Relaxed structures from a DFT study of these cases:
- bis(ethylcyclopentadienyl)ruthenium adsorbed on a full inhibitor layer of acetic acid (bound by AcOH → C2H3O2* + ½ H2; 6.7 per nm²) on bare Cu(111)
- the reaction [C2H3O2]* + Ru(EtCp)2 → EtCp* + [C2H3O2]Ru(EtCp)* (Ru(EtCp)2 = bis(ethylcyclopentadienyl)ruthenium) at a full inhibitor layer of acetic acid (bound by AcOH → C2H3O2* + ½ H2; 6.7 per nm²) on bare Cu(111)
- bis(ethylcyclopentadienyl)ruthenium adsorbed on a full inhibitor layer of acetic acid (bound by AcOH → C2H3O2* + ½ H2; 6.7 per nm²), less one molecule per cell, on bare Cu(111)
- the reaction Ru(EtCp)2 → C14H17Ru* + H* (by C-H scission; Ru(EtCp)2 = bis(ethylcyclopentadienyl)ruthenium) at a full inhibitor layer of acetic acid (bound by AcOH → C2H3O2* + ½ H2; 6.7 per nm²), less one molecule per cell, on bare Cu(111)
- the reaction Ru(EtCp)2 → Ru(EtCp)* + EtCp* (Ru(EtCp)2 = bis(ethylcyclopentadienyl)ruthenium) at a full inhibitor layer of acetic acid (bound by AcOH → C2H3O2* + ½ H2; 6.7 per nm²), less one molecule per cell, on bare Cu(111)

They can include metastable forms and reference structures, such as a clean host or a free molecule. Learned potentials proposed many of the starting structures, and made any amorphous part.

A slab (C32Cu108H45O18Ru), relaxed in r2SCAN+rVV10 with the first 54 atoms held:
204
Lattice="13.0813 0 0 -6.5407 11.3288 0 0 0 30" pbc="T T F"
Cu 2.907 0 6
Cu 7.267 0 6
Cu 11.628 0 6
Cu 0.727 1.259 6
Cu 5.087 1.259 6
Cu 9.448 1.259 6
Cu -1.454 2.518 6
Cu 2.907 2.518 6
Cu 7.267 2.518 6
Cu 0.727 3.776 6
Cu 5.087 3.776 6
Cu 9.448 3.776 6
Cu -1.454 5.035 6
Cu 2.907 5.035 6
Cu 7.267 5.035 6
Cu -3.634 6.294 6
Cu 0.727 6.294 6
Cu 5.087 6.294 6
Cu -1.454 7.553 6
Cu 2.907 7.553 6
Cu 7.267 7.553 6
Cu -3.634 8.811 6
Cu 0.727 8.811 6
Cu 5.087 8.811 6
Cu -5.814 10.07 6
Cu -1.453 10.07 6
Cu 2.907 10.07 6
Cu 1.454 0 8.056
Cu 5.814 0 8.056
Cu 10.174 0 8.056
Cu -0.727 1.259 8.056
Cu 3.634 1.259 8.056
Cu 7.994 1.259 8.056
Cu 1.454 2.518 8.056
Cu 5.814 2.518 8.056
Cu 10.174 2.518 8.056
Cu -0.727 3.776 8.056
Cu 3.634 3.776 8.056
Cu 7.994 3.776 8.056
Cu -2.907 5.035 8.056
Cu 1.454 5.035 8.056
Cu 5.814 5.035 8.056
Cu -0.727 6.294 8.056
Cu 3.634 6.294 8.056
Cu 7.994 6.294 8.056
Cu -2.907 7.553 8.056
Cu 1.454 7.553 8.056
Cu 5.814 7.553 8.056
Cu -5.087 8.811 8.056
Cu -0.727 8.811 8.056
Cu 3.634 8.811 8.056
Cu -2.907 10.07 8.056
Cu 1.454 10.07 8.056
Cu 5.814 10.07 8.056
Cu 6.503 1.237 10.055
Cu 10.892 1.238 10.089
Cu 0.012 2.496 10.135
Cu 8.738 2.495 10.082
Cu 2.154 3.74 10.091
Cu 6.525 3.76 10.057
Cu 10.884 3.775 10.128
Cu -0.026 5.009 10.131
Cu 4.365 5.024 10.087
Cu 8.704 5 10.116
Cu -2.198 6.278 10.112
Cu 2.149 6.281 10.094
Cu 6.534 6.283 10.112
Cu -0.001 7.548 10.084
Cu 4.354 7.535 10.139
Cu 8.718 7.554 10.093
Cu -2.189 8.808 10.132
Cu 2.187 8.782 10.081
Cu 6.539 8.794 10.141
Cu -0.02 10.049 10.076
Cu 4.349 10.044 10.087
Cu -6.515 11.303 10.13
Cu -2.208 11.318 10.143
Cu 2.184 11.316 10.085
Cu 2.175 1.251 10.159
Cu 4.341 2.501 10.154
Cu -4.371 10.051 10.174
Cu 7.263 0.024 12.029
Cu 7.268 2.468 11.992
Cu 2.903 5.02 12.018
Cu 11.611 2.483 12.087
Cu 5.098 3.773 12.124
Cu 7.241 4.95 12.105
Cu 9.408 6.247 12.091
Cu 0.703 6.279 12.126
Cu -1.431 7.534 12.091
Cu 7.268 7.51 12.13
Cu 0.747 8.836 12.076
Cu 5.045 8.822 12.141
Cu 2.893 10.052 12.097
Cu 5.07 11.315 12.071
Cu 2.894 -0.001 12.185
Cu 0.676 1.237 12.215
Cu 9.468 1.209 12.162
Cu 5.118 1.264 12.186
Cu 2.91 2.547 12.2
Cu 9.423 3.709 12.194
Cu 0.69 3.773 12.188
Cu -1.536 4.981 12.2
Cu 5.065 6.307 12.171
Cu 2.876 7.471 12.153
Cu -3.577 8.781 12.188
Cu 7.254 10.005 12.239
Cu -1.416 10.067 12.155
O 8.225 6.719 13.849
O -0.318 7.073 13.809
O 1.772 9.541 13.789
O 6.17 4.218 13.853
O 2.78 0.135 14.12
O 5.532 1.112 14.121
O 9.113 1.246 14.1
O 3.058 3.227 14.097
O 9.077 3.496 14.133
O 1.064 4.26 14.091
O 4.849 9.354 14.057
O -1.111 10.195 14.083
O 0.796 1.185 14.178
O -1.67 5.336 14.199
O 5.194 6.205 14.175
O 2.612 7.501 14.154
O -3.389 8.38 14.159
O 7.067 9.594 14.216
C 8.863 2.362 14.647
C 2.144 3.911 14.644
C 5.735 5.162 14.602
C -0.963 6.286 14.593
C -4.139 7.482 14.593
C 2.196 8.605 14.561
C 1.816 0.677 14.723
C 5.923 9.449 14.719
C -1.059 11.304 14.676
H 7.114 2.395 15.766
C 8.183 2.321 15.98
C 2.375 4.397 16.049
H 2.64 5.457 15.98
C 2.142 8.901 16.028
C 5.916 4.978 16.08
C -0.838 6.594 16.055
C 8.861 7.223 16.069
C 1.923 0.742 16.221
H -2.002 3.652 16.156
H -1.09 7.645 16.206
C 5.796 9.355 16.216
H 2.521 9.909 16.2
C -1.018 11.257 16.181
H 6.986 4.98 16.292
H 9.193 6.199 16.258
H 0.207 6.456 16.342
H 1.096 8.883 16.342
H 10.729 1.008 16.423
H 5.53 4.001 16.371
H 7.82 7.297 16.382
H 2.787 1.361 16.471
H 8.38 1.381 16.488
H 3.188 3.854 16.525
H 5.466 8.342 16.462
H -1.704 10.488 16.535
H -0.006 10.985 16.49
H 5.27 0.896 16.611
H 8.492 3.157 16.604
H 1.459 4.299 16.628
H 5.418 5.767 16.638
H -3.609 7.93 16.626
H 2.71 8.171 16.601
H 5.022 10.041 16.558
H -4.423 11.069 16.609
H 1.024 1.159 16.665
H -1.477 5.954 16.656
H 6.738 9.575 16.712
C -1.573 3.035 16.933
C 11.326 1.628 17.075
C -0.674 3.461 17.959
H -0.345 4.474 18.129
C 12.109 1.19 18.187
H 12.204 0.174 18.544
H 3.122 10.821 18.622
H 7.796 1.935 18.65
C -0.29 2.322 18.741
H 8.431 4.547 18.804
Ru 10.646 2.609 18.919
H 1.39 10.898 18.95
C 8.508 2.371 19.332
H 1.697 2.054 19.42
C 8.847 3.756 19.409
C 2.361 10.658 19.389
H 2.351 9.599 19.652
C 0.712 2.283 19.85
H 1.123 4.409 20.026
C 9.265 1.658 20.316
H 0.469 1.447 20.512
C 9.811 3.913 20.451
C 9.189 0.193 20.612
C 0.803 3.574 20.653
H 10.257 4.843 20.768
C 10.066 2.623 21.01
H -0.17 3.83 21.076
H 3.591 11.212 21.072
H 8.411 0.025 21.367
H 1.523 3.479 21.466
H 10.744 2.402 21.821

A slab (C32Cu108H45O18Ru), relaxed in r2SCAN+rVV10 with the first 54 atoms held:
204
Lattice="13.0813 0 0 -6.5407 11.3288 0 0 0 30" pbc="T T F"
Cu 2.907 0 6
Cu 7.267 0 6
Cu 11.628 0 6
Cu 0.727 1.259 6
Cu 5.087 1.259 6
Cu 9.448 1.259 6
Cu -1.454 2.518 6
Cu 2.907 2.518 6
Cu 7.267 2.518 6
Cu 0.727 3.776 6
Cu 5.087 3.776 6
Cu 9.448 3.776 6
Cu -1.454 5.035 6
Cu 2.907 5.035 6
Cu 7.267 5.035 6
Cu -3.634 6.294 6
Cu 0.727 6.294 6
Cu 5.087 6.294 6
Cu -1.454 7.553 6
Cu 2.907 7.553 6
Cu 7.267 7.553 6
Cu -3.634 8.811 6
Cu 0.727 8.811 6
Cu 5.087 8.811 6
Cu -5.814 10.07 6
Cu -1.453 10.07 6
Cu 2.907 10.07 6
Cu 1.454 0 8.056
Cu 5.814 0 8.056
Cu 10.174 0 8.056
Cu -0.727 1.259 8.056
Cu 3.634 1.259 8.056
Cu 7.994 1.259 8.056
Cu 1.454 2.518 8.056
Cu 5.814 2.518 8.056
Cu 10.174 2.518 8.056
Cu -0.727 3.776 8.056
Cu 3.634 3.776 8.056
Cu 7.994 3.776 8.056
Cu -2.907 5.035 8.056
Cu 1.454 5.035 8.056
Cu 5.814 5.035 8.056
Cu -0.727 6.294 8.056
Cu 3.634 6.294 8.056
Cu 7.994 6.294 8.056
Cu -2.907 7.553 8.056
Cu 1.454 7.553 8.056
Cu 5.814 7.553 8.056
Cu -5.087 8.811 8.056
Cu -0.727 8.811 8.056
Cu 3.634 8.811 8.056
Cu -2.907 10.07 8.056
Cu 1.454 10.07 8.056
Cu 5.814 10.07 8.056
Cu 6.504 1.236 10.057
Cu 10.903 1.219 10.127
Cu 0.012 2.502 10.135
Cu 8.743 2.496 10.076
Cu 2.155 3.744 10.096
Cu 6.526 3.76 10.057
Cu 10.887 3.774 10.126
Cu -0.024 5.014 10.135
Cu 4.362 5.016 10.088
Cu 8.705 5.003 10.119
Cu -2.198 6.278 10.115
Cu 2.147 6.29 10.111
Cu 6.533 6.279 10.108
Cu -0.003 7.549 10.081
Cu 4.342 7.514 10.102
Cu -4.356 7.554 10.093
Cu -2.19 8.812 10.135
Cu 2.19 8.785 10.076
Cu 6.563 8.795 10.097
Cu -0.023 10.054 10.076
Cu 4.354 10.064 10.09
Cu -2.21 11.319 10.145
Cu 2.18 11.316 10.083
Cu 2.171 1.254 10.158
Cu 4.34 2.499 10.155
Cu -4.373 10.061 10.17
Cu 6.542 11.314 10.157
Cu 7.26 0.02 12.039
Cu 7.263 2.472 11.987
Cu 2.903 5.038 12.027
Cu 5.079 8.768 12.021
Cu 9.447 1.224 12.14
Cu 11.612 2.49 12.089
Cu 5.099 3.775 12.128
Cu 7.242 4.951 12.108
Cu 0.719 6.299 12.139
Cu 9.413 6.259 12.101
Cu -1.427 7.541 12.094
Cu 7.263 7.508 12.118
Cu 0.746 8.832 12.059
Cu 2.916 10.033 12.086
Cu 2.885 0.005 12.186
Cu 0.683 1.258 12.204
Cu 5.114 1.265 12.181
Cu 2.912 2.558 12.205
Cu 9.427 3.719 12.189
Cu 0.694 3.787 12.189
Cu -1.527 4.994 12.195
Cu 5.064 6.302 12.167
Cu 2.913 7.506 12.191
Cu -3.584 8.79 12.187
Cu 7.244 10.004 12.204
Cu -1.419 10.067 12.165
Cu 5.057 11.287 12.215
O 1.732 9.638 13.749
O 8.216 6.72 13.838
O -0.276 7.07 13.837
O 6.164 4.226 13.867
O 8.97 1.271 14.045
O 2.745 0.106 14.125
O 5.485 1.122 14.116
O 3.049 3.217 14.11
O 9.089 3.515 14.132
O 1.058 4.257 14.095
O 6.817 9.571 14.118
O -1.143 10.204 14.101
O 4.851 10.657 14.117
O 0.787 1.201 14.163
O -1.668 5.352 14.184
O 5.174 6.209 14.172
O 2.752 7.706 14.219
O -3.492 8.455 14.171
C 8.797 2.387 14.619
C 5.722 5.173 14.609
C -0.963 6.296 14.599
C -4.216 7.532 14.595
C 2.167 8.75 14.571
C 1.778 0.652 14.72
C 2.139 3.912 14.65
C 5.736 9.942 14.664
C -1.12 11.321 14.683
H 7.053 2.44 15.748
H 5.151 8.383 15.944
C 8.123 2.354 15.955
C 2.378 4.426 16.044
H 2.688 5.472 15.951
C 1.917 9.038 16.02
H -1.986 3.635 16.074
C 5.897 5.004 16.089
C -0.908 6.611 16.063
C 8.733 7.304 16.071
C 5.471 9.425 16.052
C 1.832 0.666 16.222
H -1.221 7.649 16.199
H 0.838 9 16.182
H 2.246 10.055 16.24
C -1.136 11.303 16.19
H 6.966 4.992 16.306
H 9.079 6.294 16.302
H 7.678 7.364 16.339
H 10.632 1.008 16.378
H 5.494 4.038 16.392
H 0.128 6.531 16.398
H 2.604 1.376 16.526
H 8.311 1.408 16.458
H 3.165 3.864 16.542
H 4.684 9.992 16.542
H -1.769 10.488 16.537
H -0.119 11.131 16.549
H 5.055 0.928 16.582
H 0.878 0.969 16.644
H 8.452 3.181 16.579
H 1.455 4.383 16.617
H 5.41 5.808 16.635
H -1.543 5.943 16.64
H -3.776 8.039 16.633
H 6.385 9.446 16.645
H -4.412 11.01 16.586
H 2.419 8.32 16.665
C -1.58 3.008 16.857
C 11.251 1.614 17.025
C -0.663 3.409 17.878
H -0.293 4.41 18.033
C 12.01 1.16 18.147
H 12.053 0.147 18.523
H 7.744 2.107 18.62
C -0.335 2.268 18.681
H 8.5 4.691 18.68
H 2.979 10.915 18.667
Ru 10.62 2.664 18.85
H 1.251 11.078 18.98
C 8.478 2.533 19.285
C 8.88 3.903 19.313
H 1.628 1.884 19.373
C 2.208 10.809 19.433
H 2.149 9.76 19.728
C 0.664 2.202 19.792
H 1.238 4.295 19.879
C 9.21 1.819 20.286
C 9.861 4.05 20.341
H 0.363 1.414 20.49
C 0.851 3.516 20.539
C 9.068 0.369 20.63
H -2.721 4.967 20.616
C 10.061 2.768 20.941
H -0.101 3.865 20.944
H 9.993 0.032 21.107
H 8.277 0.259 21.384
H 1.558 3.402 21.362
H 10.742 2.543 21.75

A slab (C18Cu108H27O18), relaxed in r2SCAN+rVV10 with the first 54 atoms held:
171
Lattice="13.0813 0 0 -6.5407 11.3288 0 0 0 25" pbc="T T F"
Cu 2.907 0 6
Cu 7.267 0 6
Cu 11.628 0 6
Cu 0.727 1.259 6
Cu 5.087 1.259 6
Cu 9.448 1.259 6
Cu -1.454 2.518 6
Cu 2.907 2.518 6
Cu 7.267 2.518 6
Cu 0.727 3.776 6
Cu 5.087 3.776 6
Cu 9.448 3.776 6
Cu -1.454 5.035 6
Cu 2.907 5.035 6
Cu 7.267 5.035 6
Cu -3.634 6.294 6
Cu 0.727 6.294 6
Cu 5.087 6.294 6
Cu -1.454 7.553 6
Cu 2.907 7.553 6
Cu 7.267 7.553 6
Cu -3.634 8.811 6
Cu 0.727 8.811 6
Cu 5.087 8.811 6
Cu -5.814 10.07 6
Cu -1.453 10.07 6
Cu 2.907 10.07 6
Cu 1.454 0 8.056
Cu 5.814 0 8.056
Cu 10.174 0 8.056
Cu -0.727 1.259 8.056
Cu 3.634 1.259 8.056
Cu 7.994 1.259 8.056
Cu 1.454 2.518 8.056
Cu 5.814 2.518 8.056
Cu 10.174 2.518 8.056
Cu -0.727 3.776 8.056
Cu 3.634 3.776 8.056
Cu 7.994 3.776 8.056
Cu -2.907 5.035 8.056
Cu 1.454 5.035 8.056
Cu 5.814 5.035 8.056
Cu -0.727 6.294 8.056
Cu 3.634 6.294 8.056
Cu 7.994 6.294 8.056
Cu -2.907 7.553 8.056
Cu 1.454 7.553 8.056
Cu 5.814 7.553 8.056
Cu -5.087 8.811 8.056
Cu -0.727 8.811 8.056
Cu 3.634 8.811 8.056
Cu -2.907 10.07 8.056
Cu 1.454 10.07 8.056
Cu 5.814 10.07 8.056
Cu 6.507 1.239 10.058
Cu 10.898 1.217 10.131
Cu 0.011 2.501 10.135
Cu 4.336 2.496 10.144
Cu 8.741 2.495 10.087
Cu 2.155 3.743 10.095
Cu 6.531 3.753 10.054
Cu 10.885 3.772 10.122
Cu -0.024 5.012 10.132
Cu 4.362 5.017 10.085
Cu 8.708 5.003 10.115
Cu -2.196 6.28 10.115
Cu 2.148 6.29 10.107
Cu 6.532 6.278 10.107
Cu -0.004 7.548 10.082
Cu 4.344 7.511 10.107
Cu -4.356 7.554 10.093
Cu -2.189 8.81 10.14
Cu 2.19 8.784 10.076
Cu 6.561 8.794 10.096
Cu -0.025 10.052 10.075
Cu 4.353 10.061 10.088
Cu -2.21 11.316 10.145
Cu 2.182 11.318 10.089
Cu 2.169 1.251 10.162
Cu -4.372 10.061 10.17
Cu 6.541 11.313 10.156
Cu 7.258 0.018 12.033
Cu 7.268 2.467 12.008
Cu 2.903 5.039 12.025
Cu 5.078 8.766 12.024
Cu 11.611 2.487 12.083
Cu 5.092 3.771 12.104
Cu 7.244 4.952 12.092
Cu 0.723 6.301 12.134
Cu 9.414 6.26 12.097
Cu -1.423 7.538 12.105
Cu 7.26 7.507 12.117
Cu 0.746 8.831 12.058
Cu 2.911 10.035 12.087
Cu 2.886 0.006 12.195
Cu 9.434 1.226 12.172
Cu 0.682 1.257 12.209
Cu 5.11 1.264 12.166
Cu 2.913 2.556 12.204
Cu 9.423 3.721 12.193
Cu 0.698 3.786 12.188
Cu -1.524 4.992 12.181
Cu 5.065 6.297 12.185
Cu 2.917 7.504 12.188
Cu -3.581 8.791 12.186
Cu 7.247 10.001 12.201
Cu -1.419 10.067 12.172
Cu 5.056 11.285 12.204
O 6.232 4.195 13.804
O 8.232 6.719 13.83
O -0.282 7.071 13.847
O 1.738 9.63 13.753
O 2.745 0.114 14.139
O 5.52 1.152 14.09
O 9.085 1.304 14.113
O 3.062 3.201 14.116
O 9.166 3.551 14.148
O 1.077 4.253 14.095
O 6.84 9.565 14.123
O -1.131 10.235 14.108
O 4.854 10.613 14.087
O 0.774 1.19 14.174
O -1.637 5.318 14.161
O 5.19 6.133 14.203
O 2.76 7.696 14.214
O -3.486 8.46 14.169
C 5.767 5.095 14.592
C -0.926 6.248 14.595
C -4.208 7.535 14.589
C 2.171 8.738 14.57
C 5.47 0.03 14.673
C 1.761 0.633 14.73
C 9.035 2.424 14.698
C 2.151 3.893 14.655
C 5.751 9.929 14.655
H 2.692 5.431 15.985
H 5.063 8.442 15.972
C 1.912 9.014 16.018
C 2.378 4.385 16.06
C 5.958 4.84 16.056
C -0.818 6.476 16.072
C 8.738 7.303 16.064
C 5.482 9.45 16.056
C 5.528 0.045 16.178
C 1.787 0.595 16.235
C 8.757 2.398 16.178
H 0.83 9.004 16.168
H 7.672 2.357 16.307
H 5.575 3.845 16.289
H 7.03 4.833 16.261
H 9.132 6.31 16.296
H 0.236 6.508 16.349
H 7.678 7.306 16.323
H -1.249 7.454 16.301
H 2.267 10.019 16.251
H 0.034 11.305 16.484
H 5.118 0.978 16.561
H 2.534 1.313 16.582
H 9.191 1.507 16.628
H 3.16 3.815 16.555
H 1.45 4.344 16.628
H -1.333 5.695 16.626
H -3.812 8.063 16.631
H 6.408 9.391 16.625
H 4.762 10.094 16.556
H -1.553 10.52 16.582
H -4.44 10.934 16.567
H 0.817 0.858 16.651
H 9.133 3.3 16.657
H 5.462 5.596 16.66
H 2.389 8.276 16.659

A slab (C18Cu108H27O18), relaxed in r2SCAN+rVV10 with the first 54 atoms held:
171
Lattice="13.0813 0 0 -6.5407 11.3288 0 0 0 25" pbc="T T F"
Cu 2.907 0 6
Cu 7.267 0 6
Cu 11.628 0 6
Cu 0.727 1.259 6
Cu 5.087 1.259 6
Cu 9.448 1.259 6
Cu -1.454 2.518 6
Cu 2.907 2.518 6
Cu 7.267 2.518 6
Cu 0.727 3.776 6
Cu 5.087 3.776 6
Cu 9.448 3.776 6
Cu -1.454 5.035 6
Cu 2.907 5.035 6
Cu 7.267 5.035 6
Cu -3.634 6.294 6
Cu 0.727 6.294 6
Cu 5.087 6.294 6
Cu -1.454 7.553 6
Cu 2.907 7.553 6
Cu 7.267 7.553 6
Cu -3.634 8.811 6
Cu 0.727 8.811 6
Cu 5.087 8.811 6
Cu -5.814 10.07 6
Cu -1.453 10.07 6
Cu 2.907 10.07 6
Cu 1.454 0 8.056
Cu 5.814 0 8.056
Cu 10.174 0 8.056
Cu -0.727 1.259 8.056
Cu 3.634 1.259 8.056
Cu 7.994 1.259 8.056
Cu 1.454 2.518 8.056
Cu 5.814 2.518 8.056
Cu 10.174 2.518 8.056
Cu -0.727 3.776 8.056
Cu 3.634 3.776 8.056
Cu 7.994 3.776 8.056
Cu -2.907 5.035 8.056
Cu 1.454 5.035 8.056
Cu 5.814 5.035 8.056
Cu -0.727 6.294 8.056
Cu 3.634 6.294 8.056
Cu 7.994 6.294 8.056
Cu -2.907 7.553 8.056
Cu 1.454 7.553 8.056
Cu 5.814 7.553 8.056
Cu -5.087 8.811 8.056
Cu -0.727 8.811 8.056
Cu 3.634 8.811 8.056
Cu -2.907 10.07 8.056
Cu 1.454 10.07 8.056
Cu 5.814 10.07 8.056
Cu 2.178 1.223 10.107
Cu 10.912 1.219 10.075
Cu 6.506 1.257 10.087
Cu 0.015 2.498 10.103
Cu 4.372 2.51 10.141
Cu 8.709 2.494 10.054
Cu 2.158 3.752 10.097
Cu 6.538 3.785 10.124
Cu 10.877 3.771 10.097
Cu -0.039 5.025 10.103
Cu 4.347 5.012 10.139
Cu 8.709 5.015 10.101
Cu 2.174 6.243 10.121
Cu -2.192 6.294 10.092
Cu 6.528 6.282 10.13
Cu 0.018 7.54 10.086
Cu 8.704 7.541 10.097
Cu -2.183 8.806 10.125
Cu 2.197 8.771 10.088
Cu 6.498 8.81 10.11
Cu -4.366 10.045 10.136
Cu -0.028 10.05 10.079
Cu 4.347 10.055 10.133
Cu 2.171 11.281 10.071
Cu 4.351 7.526 10.152
Cu -2.204 11.32 10.155
Cu 6.546 11.309 10.157
Cu 7.263 0.034 12.04
Cu 9.442 1.192 12.042
Cu 11.593 2.487 12.047
Cu 2.911 2.479 12.081
Cu 7.287 2.478 12.09
Cu 9.421 3.663 12.102
Cu 0.631 3.786 12.12
Cu 0.689 6.254 12.123
Cu 9.432 6.277 12.092
Cu 2.849 7.439 12.149
Cu -1.387 7.532 12.087
Cu 7.214 7.573 12.101
Cu -3.568 8.741 12.144
Cu 0.738 8.837 12.069
Cu 11.615 0.021 12.186
Cu 0.724 1.286 12.174
Cu 5.095 1.251 12.216
Cu 5.151 3.746 12.191
Cu 2.897 4.922 12.165
Cu -1.57 4.994 12.151
Cu 7.313 5.064 12.182
Cu 5.079 6.277 12.172
Cu 4.975 8.816 12.192
Cu 7.253 10.036 12.167
Cu -1.427 10.063 12.163
Cu 2.851 10.061 12.152
Cu -3.665 11.285 12.199
O 7.295 8.732 13.856
O 1.629 9.451 13.874
O 8.894 3.283 13.989
O 0.517 4.458 14.003
O -0.782 7.226 13.973
O 1.112 1.599 14.1
O 5.447 3.94 14.121
O 2.747 4.421 14.102
O 7.972 5.319 14.12
O -2.142 5.452 14.05
O 5.123 6.165 14.109
O 2.299 7.327 14.088
O -3.617 8.27 14.109
O 4.562 9.12 14.124
O -1.241 10.151 14.104
O 5.27 1.068 14.169
O -3.994 11.21 14.176
O 5.198 11.27 14.151
C 8.473 4.285 14.641
C 1.61 4.438 14.639
C -1.512 6.4 14.595
C -4.769 8.418 14.57
C 1.916 8.418 14.571
C 1.838 0.773 14.717
C 5.241 5.05 14.685
C 4.882 10.185 14.714
C -1.236 11.256 14.708
C 8.042 8.197 16.026
C 8.556 4.179 16.137
C 1.537 4.472 16.139
C -1.611 6.571 16.083
H 7.278 7.421 16.106
C 1.723 8.525 16.053
C 1.896 0.892 16.218
C 5.142 5.066 16.187
C 4.869 10.192 16.222
C -1.164 11.196 16.212
H -1.69 7.634 16.311
H 0.672 8.306 16.257
H 9.524 3.765 16.416
H 1.577 5.521 16.445
H 1.93 9.538 16.393
H 2.75 1.527 16.466
H 7.784 3.479 16.467
H 0.603 4.036 16.487
H 4.29 5.681 16.476
H -2.459 6.023 16.483
H -0.697 6.186 16.54
H 7.623 9.107 16.456
H -0.213 10.744 16.498
H 5.296 0.859 16.649
H 0.991 1.356 16.604
H 2.393 3.964 16.577
H 5.041 4.056 16.581
H 8.393 5.143 16.615
H 6.041 5.526 16.601
H 2.353 7.808 16.577
H -4.138 7.908 16.56
H 4.766 9.185 16.618
H -1.961 10.548 16.579
H 5.783 10.66 16.589
H 4.037 10.813 16.561
H -4.474 11.247 16.675
